Relaxed structures from a DFT study of the coincidence interface of Al-terminated θ-CuAl2(001) with O-terminated α-quartz SiO2(0001)

They can include metastable forms and reference structures, such as a clean host or a free molecule. Learned potentials proposed many of the starting structures, and made any amorphous part.

A slab (Al48Cu24O60Si25), relaxed in r2SCAN with the first 15 atoms held:
157
Lattice="6.0007 6.0007 0 -12.0015 6.0007 0 0 0 32.2374" pbc="T T F"
Si 1.456 2.224 25.071
Si -6.945 4.624 25.071
Si -2.144 5.824 25.071
Si 2.656 7.024 25.071
Si -5.745 9.425 25.071
O 0.22 3.125 25.71
O -8.181 5.525 25.71
O -3.381 6.725 25.71
O 1.42 7.926 25.71
O -6.981 10.326 25.71
O -5.86 4.246 26.237
O -1.059 5.446 26.237
O 3.741 6.646 26.237
O -9.46 7.846 26.237
O -4.66 9.047 26.237
Cu 5.118 5.524 6.998
Cu -3.935 8.391 7.038
Cu 2.118 2.46 7.071
Cu -6.919 5.402 7.121
Cu -0.892 5.429 7.1
Cu -3.979 2.501 7.164
Al 3.074 4.493 8.126
Al -5.93 9.457 8.082
Al -1.962 1.502 8.167
Al 0.116 3.434 8.19
Al -10.83 6.437 8.151
Al -4.938 6.389 8.228
Al 1.114 6.463 8.245
Al -7.887 7.445 8.218
Al -1.926 7.421 8.161
Al -2.911 10.41 8.154
Al -5.974 3.42 8.334
Al -2.925 4.463 8.27
Cu 5.09 5.479 9.344
Cu -3.945 8.43 9.401
Cu 2.102 2.473 9.477
Cu -6.945 5.445 9.538
Cu -0.908 5.461 9.48
Cu -3.922 2.481 9.589
Al 0.091 1.497 10.544
Al 3.04 6.418 10.545
Al -7.862 9.422 10.519
Al -4.866 10.519 10.48
Al 1.144 4.526 10.624
Al -3.012 6.383 10.576
Al -5.996 7.465 10.614
Al -1.889 9.405 10.608
Al -1.853 3.395 10.675
Al -8.977 6.421 10.659
Al 0.049 7.543 10.665
Al -4.947 4.456 10.76
Cu 5.112 5.45 11.723
Cu -3.941 8.48 11.749
Cu 2.115 2.472 11.877
Cu -0.922 5.494 11.856
Cu -6.987 5.399 11.979
Cu -3.888 2.453 12.11
Al -1.666 1.532 12.768
Al -6.104 9.339 12.773
Al -3.043 4.647 12.877
Al 3.008 4.599 12.902
Al 0.104 3.477 13.034
Al -9.1 4.576 12.964
Al -1.887 7.599 12.956
Al -5.049 6.48 13.054
Al -10.965 6.571 13.129
Al 0.871 6.606 13.121
Al -7.976 7.414 13.199
Al -5.875 3.48 13.353
Cu 4.968 5.469 14.112
Cu -4.018 8.537 14.126
Cu 2.121 2.573 14.328
Cu -1.012 5.414 14.289
Cu -7.048 5.442 14.458
Cu 2.785 7.06 14.592
Al -1.953 3.219 15.029
Al -3.138 6.32 15.013
Al 1.286 4.788 15.096
Al -5.055 10.539 15.11
Al -2.046 9.385 15.251
Al -5.981 7.802 15.355
Al -7.935 9.525 15.441
Al -8.945 6.627 15.83
Al 1.041 8.155 15.776
Al -5.109 5.175 16.129
Al 4.17 6.142 16.283
O -10.324 5.538 16.481
Al -0.853 5.466 16.75
O -2.207 8.676 16.833
O -4.47 3.565 16.945
O -1.824 3.779 16.861
O 3.379 4.6 16.909
O 0.815 4.717 16.906
O -5.597 6.826 16.868
O -0.001 7.358 17.005
O -0.613 0.363 17.44
O -8.185 6.906 17.375
Si -3.08 3.366 17.86
Si 2.095 4.442 17.937
Si -11.257 5.659 17.897
Si -1.276 7.941 17.893
Si -6.756 6.753 18.061
O -2.926 1.836 18.336
O -1.681 6.322 18.272
O -5.332 10.11 18.361
O 2.111 2.971 18.509
O -6.425 5.218 18.513
O 2.037 5.591 19.032
O -3.125 4.379 19.087
O -10.676 6.568 19.062
O -6.463 7.878 19.148
O -1.189 8.823 19.214
Si 1.652 1.994 19.746
Si -2.238 5.574 19.731
Si 2.674 6.936 19.691
Si -5.793 9.257 19.694
Si -6.887 4.335 19.823
O 0.411 2.762 20.426
O -8.093 5.187 20.449
O -3.179 6.638 20.4
O 1.533 7.772 20.427
O -6.904 10.157 20.413
O -0.933 5.021 20.453
O 3.955 6.53 20.55
O -4.511 8.879 20.589
O -9.127 7.676 20.716
O -5.643 4.123 20.791
Si -0.056 3.983 21.418
Si 4.709 5.364 21.449
Si -4.849 2.919 21.55
Si -8.426 6.428 21.504
Si -3.666 7.796 21.477
O 1.225 4.757 21.983
O -11.943 5.993 22.032
O -7.055 7.04 22.041
O -2.32 8.457 22.039
O -3.486 3.564 22.069
O 3.739 4.756 22.55
O -0.975 3.415 22.577
O -9.403 5.84 22.609
O -4.545 7.092 22.596
O 0.214 8.239 22.637
Si -2.427 3.312 23.303
Si 2.282 4.562 23.252
Si -10.885 5.738 23.274
Si -6.01 6.907 23.297
Si -1.279 8.147 23.288
O -2.616 1.816 23.82
O 2.135 3.068 23.808
O -1.49 6.644 23.788
O -5.068 10.242 23.805
O -6.165 5.415 23.851
O 2.039 5.697 24.338
O -2.671 4.444 24.384
O -11.114 6.874 24.36
O -6.294 8.059 24.355
O -1.521 9.271 24.378

A slab (Al50Cu25O60Si25), relaxed in r2SCAN with the first 15 atoms held:
160
Lattice="6.0007 6.0007 0 -12.0015 6.0007 0 0 0 32.2374" pbc="T T F"
Si -0.256 2.577 25.071
Si -8.657 4.977 25.071
Si -3.857 6.177 25.071
Si 0.944 7.378 25.071
Si -7.457 9.778 25.071
O 0.98 1.676 25.71
O -7.421 4.076 25.71
O -2.62 5.276 25.71
O 2.18 6.476 25.71
O -6.221 8.876 25.71
O -1.341 2.955 26.237
O 3.46 4.155 26.237
O -9.742 5.355 26.237
O -4.941 6.555 26.237
O -0.141 7.755 26.237
Cu -1.764 9.189 6.844
Cu -1.81 3.215 6.949
Cu -10.777 6.233 6.872
Cu -4.76 6.168 6.911
Cu 1.271 6.152 6.903
Cu -7.715 9.155 6.885
Al 0.219 2.24 8.025
Al 2.285 4.158 7.992
Al -6.759 5.188 7.987
Al -8.743 7.184 8.005
Al -2.764 7.166 7.972
Al -5.72 8.195 8.037
Al 0.243 8.153 7.962
Al -3.766 10.208 7.955
Al -6.771 11.176 7.97
Al -3.827 4.153 8.105
Al -0.766 5.205 8.05
Al 3.271 7.171 8.052
Cu -10.779 6.216 9.235
Cu -1.755 9.17 9.214
Cu -1.774 3.204 9.338
Cu -4.761 6.187 9.322
Cu 1.268 6.167 9.286
Cu -7.746 9.188 9.298
Al -8.715 5.243 10.333
Al -0.82 1.164 10.442
Al 2.223 2.251 10.413
Al -5.699 4.131 10.401
Al 3.304 5.225 10.429
Al -0.792 7.116 10.365
Al -3.821 8.245 10.384
Al -5.71 10.169 10.398
Al -3.791 2.221 10.476
Al 0.28 4.134 10.462
Al -2.733 5.221 10.506
Al -6.808 7.155 10.456
Cu -10.743 6.229 11.621
Cu -1.744 9.189 11.581
Cu -4.77 6.206 11.743
Cu 1.265 6.174 11.689
Cu -7.74 9.208 11.724
Cu -1.785 3.193 11.788
Al 0.37 2.314 12.746
Al -6.826 5.262 12.72
Al -2.678 7.165 12.698
Al 0.28 8.205 12.738
Al -3.753 10.2 12.74
Al -0.74 5.21 12.816
Al 5.211 5.278 12.758
Al -5.681 8.292 12.821
Al 2.27 4.214 12.904
Al 3.272 7.139 12.874
Al -8.728 7.216 12.86
Al -3.83 4.189 12.979
Cu -1.703 9.117 13.969
Cu -10.723 6.266 14.063
Cu 1.255 6.145 14.168
Cu -4.713 6.288 14.228
Cu -7.791 9.311 14.218
Cu -1.815 3.196 14.335
Cu -8.44 5.329 14.647
Al -0.825 1.039 14.903
Al -2.3 5.71 14.904
Al -5.618 10.149 14.898
Al -4.11 2.305 14.961
Al 0.438 4.027 15.114
Al -6.866 7.191 15.074
Al -3.736 8.422 15.077
Al -5.927 4.305 15.185
Al -9.693 8.147 15.348
Al 3.043 5.08 15.749
Al -0.717 7.679 15.767
O 4.451 6.231 16.421
Al -9.753 5.512 16.686
Al -1.521 3.201 16.831
O -0.198 4.419 16.849
O -5.392 4.662 16.896
Al -4.896 6.506 16.891
O -3.84 8.029 16.919
O -9.135 7.293 16.966
O -6.532 7.282 16.97
O 2.286 5.004 17.329
O -1.275 8.455 17.278
O -11.215 5.864 17.532
O -2.887 3.85 17.601
Si 5.32 6.321 17.853
Si -7.848 7.558 17.943
Si -2.695 8.657 17.946
Si 0.843 5.03 17.999
Si -4.357 4.157 18.091
O -0.828 1.994 18.196
O -3.041 10.307 18.188
O 0.39 6.522 18.443
O -7.893 9.052 18.474
O -4.309 5.803 18.556
O -4.829 2.998 19.063
O 4.777 5.485 19.082
O -7.86 6.437 19.089
O 0.621 3.993 19.208
O -2.954 7.884 19.322
Si -0.234 2.726 19.697
Si -8.582 5.106 19.669
Si 0.825 7.51 19.693
Si -7.556 10.032 19.749
Si -3.704 6.591 19.939
O 0.741 1.623 20.274
O -7.516 4.132 20.323
O 2.065 6.749 20.382
O -1.512 3.169 20.537
O -9.87 5.46 20.534
O -2.715 5.503 20.516
O -6.339 9.291 20.493
O 3.17 4.315 20.656
O -5.033 6.998 20.692
O -0.389 7.787 20.696
Si -10.71 6.573 21.423
Si -2.307 4.251 21.505
Si 2.453 5.552 21.461
Si -5.943 8.077 21.532
Si -1.143 9.003 21.484
O -3.665 3.586 22.015
O -7.255 7.303 22.01
O 1.116 4.914 22.055
O -2.521 8.418 22.053
O -6.006 11.919 22.072
O -6.195 3.713 22.543
O 3.453 6.178 22.526
O -9.77 7.33 22.455
O -1.388 4.838 22.645
O -5.051 8.656 22.702
Si -8.341 7.483 23.249
Si -4.728 3.855 23.261
Si 0.078 5.068 23.319
Si 4.903 6.258 23.269
Si -3.55 8.691 23.322
O -0.902 1.765 23.772
O -4.534 5.354 23.787
O 0.195 6.573 23.837
O -8.181 8.972 23.808
O -3.333 10.19 23.8
O -4.492 2.725 24.346
O -8.117 6.339 24.325
O 0.356 3.931 24.388
O 5.09 5.145 24.377
O -3.295 7.541 24.377

A slab (Al50Cu25O60Si25), relaxed in r2SCAN with the first 15 atoms held:
160
Lattice="6.0007 6.0007 0 -12.0015 6.0007 0 0 0 32.2374" pbc="T T F"
Si 1.456 2.224 25.071
Si -6.945 4.624 25.071
Si -2.144 5.824 25.071
Si 2.656 7.024 25.071
Si -5.745 9.425 25.071
O 0.22 3.125 25.71
O -8.181 5.525 25.71
O -3.381 6.725 25.71
O 1.42 7.926 25.71
O -6.981 10.326 25.71
O -5.86 4.246 26.237
O -1.059 5.446 26.237
O 3.741 6.646 26.237
O -9.46 7.846 26.237
O -4.66 9.047 26.237
Cu -3.781 2.545 6.837
Cu 5.264 5.489 6.82
Cu -3.699 8.396 6.821
Cu -0.677 5.425 6.889
Cu -6.786 5.54 6.903
Cu 2.274 2.479 6.978
Al -5.676 9.501 7.85
Al -1.802 1.467 7.899
Al -8.738 4.432 7.925
Al 1.282 6.518 7.938
Al -5.797 3.511 7.963
Al -2.688 4.488 7.978
Al 3.218 4.512 8.044
Al -4.748 6.418 7.989
Al -10.699 6.462 8.014
Al -1.685 7.449 7.971
Al 0.236 3.4 8.089
Al -7.698 7.549 8.118
Cu -3.741 2.516 9.221
Cu 5.267 5.481 9.184
Cu -3.746 8.44 9.197
Cu -6.795 5.469 9.32
Cu -0.683 5.468 9.287
Cu 2.253 2.482 9.385
Al 3.22 6.45 10.33
Al -4.659 10.539 10.269
Al -1.665 3.425 10.401
Al -4.741 4.53 10.395
Al -2.755 6.409 10.373
Al -5.802 7.483 10.375
Al 0.227 7.515 10.373
Al -7.726 9.441 10.418
Al -1.69 9.407 10.383
Al 0.243 1.511 10.464
Al 1.332 4.52 10.534
Al -8.798 6.451 10.507
Cu -3.756 2.501 11.582
Cu 5.274 5.471 11.557
Cu -3.73 8.462 11.562
Cu -0.711 5.455 11.714
Cu -6.767 5.424 11.763
Cu 2.273 2.47 11.878
Al -5.856 9.315 12.479
Al -4.693 6.358 12.701
Al -1.673 7.512 12.741
Al -1.713 1.481 12.769
Al -8.857 4.506 12.771
Al -2.737 4.5 12.771
Al 3.189 4.569 12.814
Al 1.191 6.558 12.846
Al -5.793 3.399 12.883
Al 0.184 3.37 12.89
Al -10.722 6.454 12.911
Al -7.784 7.317 12.976
Cu -3.721 2.591 13.944
Cu -3.822 8.397 13.939
Cu 5.271 5.409 13.95
Cu -0.722 5.435 14.213
Cu -6.753 5.314 14.268
Cu -9.637 8.332 14.545
Cu 2.88 6.35 14.621
Al -7.115 9.122 14.738
Al -2.884 6.285 14.845
Al -4.662 10.431 14.874
Al -1.803 9.232 15.003
Al -1.618 3.255 15.11
Al 1.35 4.526 15.147
Al 0.136 1.402 15.244
Al -4.629 4.41 15.293
Al -5.369 7.134 15.336
Al -8.562 6.235 15.608
Al 1.512 7.696 16.017
Al 4.308 5.487 16.166
O -9.974 5.27 16.443
O -1.904 8.674 16.651
Al -0.756 5.472 16.775
Al -8.633 8.653 16.826
O -0.276 0.261 16.926
O -4.317 3.353 16.906
O -1.752 3.872 16.95
O 0.871 4.644 17.059
O -5.31 7.147 17.067
O 0.16 7.211 17.087
O -7.99 7.012 17.238
O 3.539 4.453 17.407
Si -11.038 5.525 17.724
Si -1.144 7.949 17.837
Si -3.004 3.381 17.905
Si -6.511 6.832 18.051
Si 2.068 4.514 18.155
O -1.683 6.378 18.245
O -5.333 10.081 18.334
O -2.834 1.853 18.435
O 2.2 2.888 18.455
O -6.416 5.305 18.532
O -10.686 6.562 18.884
O -3.14 4.419 19.104
O -1.137 8.873 19.135
O -6.606 7.962 19.19
O 1.978 5.625 19.254
Si 1.615 1.912 19.718
Si -2.239 5.63 19.697
Si -5.82 9.292 19.708
Si -6.88 4.375 19.79
Si 2.687 7.013 19.792
O 0.424 2.822 20.285
O -8.136 5.149 20.431
O -0.927 5.059 20.416
O -3.171 6.684 20.39
O -6.907 10.245 20.387
O 1.525 7.856 20.461
O 3.972 6.601 20.634
O -4.543 8.894 20.59
O -9.21 7.585 20.713
O -5.674 4.18 20.808
Si -0.071 3.999 21.37
Si 4.721 5.401 21.488
Si -8.432 6.372 21.509
Si -3.681 7.814 21.478
Si -4.882 2.992 21.586
O 1.219 4.722 21.972
O -11.908 6.01 22.035
O -7.075 7.033 22.016
O -3.519 3.623 22.108
O -2.349 8.486 22.052
O -1.002 3.361 22.477
O 3.741 4.75 22.55
O -9.38 5.804 22.641
O -4.569 7.088 22.573
O 0.183 8.275 22.646
Si -2.423 3.302 23.291
Si 2.277 4.553 23.254
Si -10.868 5.729 23.296
Si -6.029 6.906 23.287
Si -1.308 8.16 23.299
O -2.62 1.805 23.799
O 2.135 3.056 23.797
O -6.183 5.41 23.831
O -1.508 6.648 23.774
O -5.077 10.229 23.791
O 2.032 5.699 24.322
O -6.304 8.064 24.337
O -2.612 4.424 24.385
O -11.111 6.867 24.367
O -1.546 9.273 24.397

A slab (Al50Cu25O60Si25), relaxed in r2SCAN with the first 15 atoms held:
160
Lattice="6.0007 6.0007 0 -12.0015 6.0007 0 0 0 32.2374" pbc="T T F"
Si -0.256 2.577 25.071
Si -8.657 4.977 25.071
Si -3.857 6.177 25.071
Si 0.944 7.378 25.071
Si -7.457 9.778 25.071
O 0.98 1.676 25.71
O -7.421 4.076 25.71
O -2.62 5.276 25.71
O 2.18 6.476 25.71
O -6.221 8.876 25.71
O -1.341 2.955 26.237
O 3.46 4.155 26.237
O -9.742 5.355 26.237
O -4.941 6.555 26.237
O -0.141 7.755 26.237
Cu -2.07 3.875 6.794
Cu -11.069 6.773 6.825
Cu 1.021 6.779 6.842
Cu -5.084 6.858 6.903
Cu -8.039 9.814 6.929
Cu -2.038 9.791 6.867
Al -0.074 2.799 7.848
Al -3.028 1.847 7.902
Al -0.975 5.832 7.943
Al 0.001 8.789 7.924
Al -4.106 4.819 7.964
Al 1.955 4.77 8.029
Al -7.095 5.837 8.001
Al 4.914 5.812 8.016
Al -3.031 7.75 8.008
Al -9.069 7.834 7.986
Al -4.053 10.796 7.968
Al -6.059 8.857 8.097
Cu -2.03 3.854 9.158
Cu -11.063 6.811 9.207
Cu -2.055 9.784 9.228
Cu -5.09 6.812 9.293
Cu 1.024 6.824 9.264
Cu -8.061 9.811 9.372
Al -1.096 1.785 10.32
Al 0.049 4.775 10.348
Al -1.035 7.765 10.339
Al -4.068 2.87 10.354
Al 1.908 2.852 10.406
Al -5.998 4.74 10.373
Al -9.03 5.844 10.354
Al -3.023 5.881 10.353
Al -4.141 8.863 10.405
Al 3.008 5.843 10.492
Al -7.117 7.772 10.498
Al -6.037 10.787 10.458
Cu -2.039 3.834 11.521
Cu -11.077 6.835 11.595
Cu -2.049 9.765 11.591
Cu -5.078 6.807 11.719
Cu 1.003 6.858 11.698
Cu -8.056 9.817 11.839
Al 0.115 2.992 12.642
Al -1.107 5.954 12.559
Al -7.116 5.795 12.704
Al -2.903 1.814 12.761
Al -4.112 4.742 12.768
Al -9.017 7.718 12.765
Al -3.081 7.788 12.772
Al -0.013 8.842 12.828
Al -4.117 10.755 12.759
Al 4.918 5.846 12.896
Al -6.016 8.852 12.927
Al 1.99 4.903 12.989
Cu -1.918 3.944 13.907
Cu -11.054 6.812 13.994
Cu -2.079 9.63 13.996
Cu -5.027 6.738 14.226
Cu 1.127 6.961 14.181
Cu -8.167 9.752 14.385
Cu -8.768 5.864 14.635
Al -2.718 6.043 14.816
Al -0.946 1.934 14.88
Al -3.957 3.015 15
Al -6.25 4.706 15.064
Al -0.135 5.141 15.067
Al -7.084 7.617 15.137
Al -4.191 9.048 15.139
Al -6.088 10.853 15.229
Al -0.998 7.94 15.486
Al -9.702 8.098 15.477
Al 2.616 5.415 15.767
O 0.998 4.884 16.559
Al -9.973 5.536 16.764
Al -5.076 6.653 16.802
O -3.569 3.364 16.855
O -5.776 4.786 16.857
O -4.089 8.228 16.908
Al -1.774 2.998 17.012
O -6.737 7.425 17.039
O -5.807 11.72 16.987
O 3.544 6.056 17.129
O -1.449 8.526 17.134
O -9.451 7.276 17.259
O -1.315 4.587 17.574
Si -4.652 4.113 17.856
Si 4.923 6.223 17.926
Si -2.84 8.71 17.877
Si 0.175 5.023 18.006
Si -8.032 7.595 18.062
O -3.185 10.374 18.215
O -4.235 5.7 18.334
O -0.999 1.873 18.378
O 0.328 6.538 18.51
O -8.095 9.102 18.572
O -4.854 3.041 19.018
O 0.656 3.886 19.051
O -7.895 6.452 19.179
O -3.008 7.833 19.211
O 5.062 5.373 19.263
Si -0.211 2.684 19.723
Si -8.626 5.107 19.71
Si 0.837 7.542 19.703
Si -3.71 6.489 19.785
Si -7.545 9.981 19.853
O 0.818 1.643 20.311
O -7.551 4.093 20.278
O -2.692 5.46 20.413
O 2.109 6.807 20.36
O -6.365 9.111 20.485
O -1.438 3.195 20.597
O -9.908 5.422 20.59
O -5.047 6.846 20.57
O 3.199 4.369 20.739
O -0.35 7.817 20.725
Si -2.304 4.275 21.495
Si 2.437 5.611 21.477
Si -10.717 6.567 21.47
Si -5.911 7.908 21.503
Si -1.133 9.024 21.488
O -3.665 3.609 21.994
O 1.065 4.98 22.004
O -7.221 7.171 22.039
O -2.486 8.416 22.068
O -6.045 11.945 22.084
O -6.192 3.779 22.518
O -9.749 7.299 22.49
O -1.429 4.913 22.642
O 3.401 6.234 22.573
O -4.998 8.529 22.632
Si -4.726 3.872 23.251
Si 0.051 5.09 23.306
Si 4.867 6.278 23.29
Si -8.307 7.454 23.262
Si -3.532 8.672 23.322
O -0.92 1.78 23.779
O -4.527 5.369 23.776
O 0.187 6.583 23.84
O -8.132 8.955 23.781
O -3.358 10.183 23.798
O -4.508 2.727 24.321
O 0.341 3.925 24.34
O 5.071 5.152 24.379
O -8.096 6.334 24.358
O -3.276 7.544 24.397

A periodic cell (Al60Cu30O60Si25), relaxed in r2SCAN with the first 33 atoms held:
175
Lattice="6.0007 6.0007 0 -12.0015 6.0007 0 0.1169 0.6609 22.6178" pbc="T T T"
Cu -9.758 7.348 0.473
Al -5.367 10.977 0.517
Al -3.309 2.244 0.707
Al -2.144 4.815 0.693
Cu 2.012 5.646 0.871
Al 0.619 3.66 1.105
Al -5.55 5.508 1.14
Al 3.239 3.536 1.252
Al -7.924 4.222 1.324
Cu -5.971 8.107 1.419
Cu 0.267 1.267 1.874
Al 4.254 6.035 1.877
Al -0.19 6.169 1.875
Cu 0.191 8.961 1.923
Al -7.875 6.956 2.065
Cu -3.74 4.125 2.297
Al -4.161 9.247 2.295
Si 0.973 8.276 20.873
Si -8.948 5.575 21.082
Si -3.844 6.82 21.137
Si -0.735 3.488 21.257
Si -7.188 10.127 21.279
O -0.461 8.734 21.368
O -10.153 6.341 21.848
O -2.442 6.659 21.992
O -5.091 6.608 22.075
O 2.003 7.923 22.069
O -2.273 10.514 22.145
O 0.512 3.317 22.247
O -2.027 3.926 22.208
Al -1.923 8.589 22.239
O -8.457 9.69 22.163
O -5.868 10.186 22.229
Cu -2.004 7.808 2.137
Cu -9.871 5.682 2.469
Cu -1.14 3.583 2.801
Cu -4.197 6.747 2.814
Cu 1.936 7.028 2.863
Cu -7.153 9.69 3.016
Al -2.22 5.653 3.911
Al 0.861 4.78 4.033
Al -5.194 4.766 4.149
Al -0.266 1.625 4.217
Al -6.122 7.687 4.169
Al -0.2 7.712 4.161
Al -3.182 2.828 4.311
Al -8.073 5.732 4.347
Al -9.246 8.838 4.279
Al 3.809 5.625 4.4
Al -3 8.563 4.391
Al -5.039 10.498 4.449
Cu -10.179 6.692 5.223
Cu -7.082 3.717 5.282
Cu -1.098 3.734 5.292
Cu 1.839 6.727 5.337
Cu -4.135 6.674 5.399
Cu -7.137 9.663 5.495
Al 0.93 2.693 6.542
Al -5.049 2.778 6.517
Al -3.121 4.697 6.53
Al -0.143 5.738 6.499
Al -2.062 1.666 6.553
Al -6.147 5.761 6.55
Al -8.136 7.65 6.585
Al -2.062 7.577 6.636
Al -3.187 10.606 6.557
Al -6.202 11.752 6.625
Al 2.783 4.612 6.705
Al -5.116 8.702 6.671
Cu -1.107 9.683 7.634
Cu -1.078 3.709 7.682
Cu -10.132 6.648 7.737
Cu 1.922 6.714 7.787
Cu -4.134 6.706 7.851
Cu -7.185 9.681 7.941
Al -7.94 5.793 8.722
Al -0.159 7.562 8.781
Al -3.106 2.781 8.85
Al -5.026 4.657 8.893
Al 0.905 4.731 8.942
Al -5.119 10.578 8.937
Al -0.044 1.674 9.048
Al -2.155 5.692 8.991
Al 3.955 5.803 9.041
Al -3.125 8.701 8.989
Al -6.087 7.749 9.129
Al -9.231 8.669 9.101
Cu -0.981 9.558 9.928
Cu -1.147 3.72 10.053
Cu -10.027 6.388 10.152
Cu 1.999 6.885 10.274
Cu -4.11 6.774 10.429
Cu -7.207 9.743 10.488
Al -7.954 7.286 11.13
Al -8.579 4.693 11.154
Al -5.963 5.357 11.327
Al 0.559 8.493 11.357
Al 0.723 4.022 11.493
Al -2.123 7.92 11.473
Al -2.425 2.456 11.609
Al -5.541 11.111 11.657
Al 3.345 5.549 11.83
Al -1.722 5.289 11.877
Al -5.573 8.154 11.924
Al -10.42 7.763 12.081
O -5.333 3.949 12.564
O -2.481 9.532 12.606
O -2.754 3.971 12.795
O -0.174 5.007 12.842
O 4.129 7.119 12.76
O -8.788 7.58 12.841
O -4.963 9.731 12.777
O -11.42 6.473 12.961
O 2.337 5.336 13.259
O -6.279 7.654 13.49
Si -4.14 4.16 13.666
Si -3.646 9.56 13.745
Si -0.709 0.863 13.894
Si 0.928 5.438 13.984
Si -7.746 7.846 14.074
O -4.28 5.643 14.259
O -3.524 8.158 14.506
O 0.461 6.88 14.582
O -0.443 2.218 14.688
O -8.066 9.32 14.652
O -3.607 10.804 14.744
O -4.191 3.08 14.856
O 5.081 5.64 14.906
O 0.953 4.375 15.204
O -8.031 6.823 15.284
Si -3.853 6.798 15.306
Si 1.067 7.902 15.69
Si -7.405 10.322 15.717
Si 0.041 3.229 15.857
Si -8.811 5.583 15.923
O -2.511 6.278 16.041
O -5.01 7.114 16.378
O -6.191 9.52 16.448
O -1.271 3.926 16.463
O -7.745 4.553 16.527
O 2.146 7.079 16.552
O -0.07 8.54 16.648
O 3.547 4.802 16.828
O 0.877 2.42 16.956
O -9.871 6.094 17.022
Si -2.01 5.191 17.134
Si -5.679 8.246 17.321
Si -0.882 9.637 17.523
Si 2.707 5.956 17.578
O -3.292 4.524 17.843
Si -10.502 7.288 17.923
O -1.006 5.986 18.113
O -6.87 7.485 18.107
O -5.863 4.584 18.342
O 1.493 5.175 18.32
O -4.56 8.81 18.342
O -1.935 8.931 18.545
O 3.683 6.771 18.563
O -11.686 6.668 18.824
O -9.346 7.968 18.836
Si -4.391 4.644 19.008
Si 0.207 5.713 19.157
Si -3.345 9.226 19.286
Si -7.824 7.798 19.386
Si 4.906 6.802 19.613
O -4.055 6.057 19.737
O -3.461 10.753 19.773
O 0.741 7.043 19.854
O -7.141 9.114 20.014
O -4.255 3.449 20.054
O -0.388 4.668 20.214
O -1.133 2.186 20.42
O -7.851 6.629 20.51
O 4.686 5.619 20.666
O -3.409 8.388 20.719
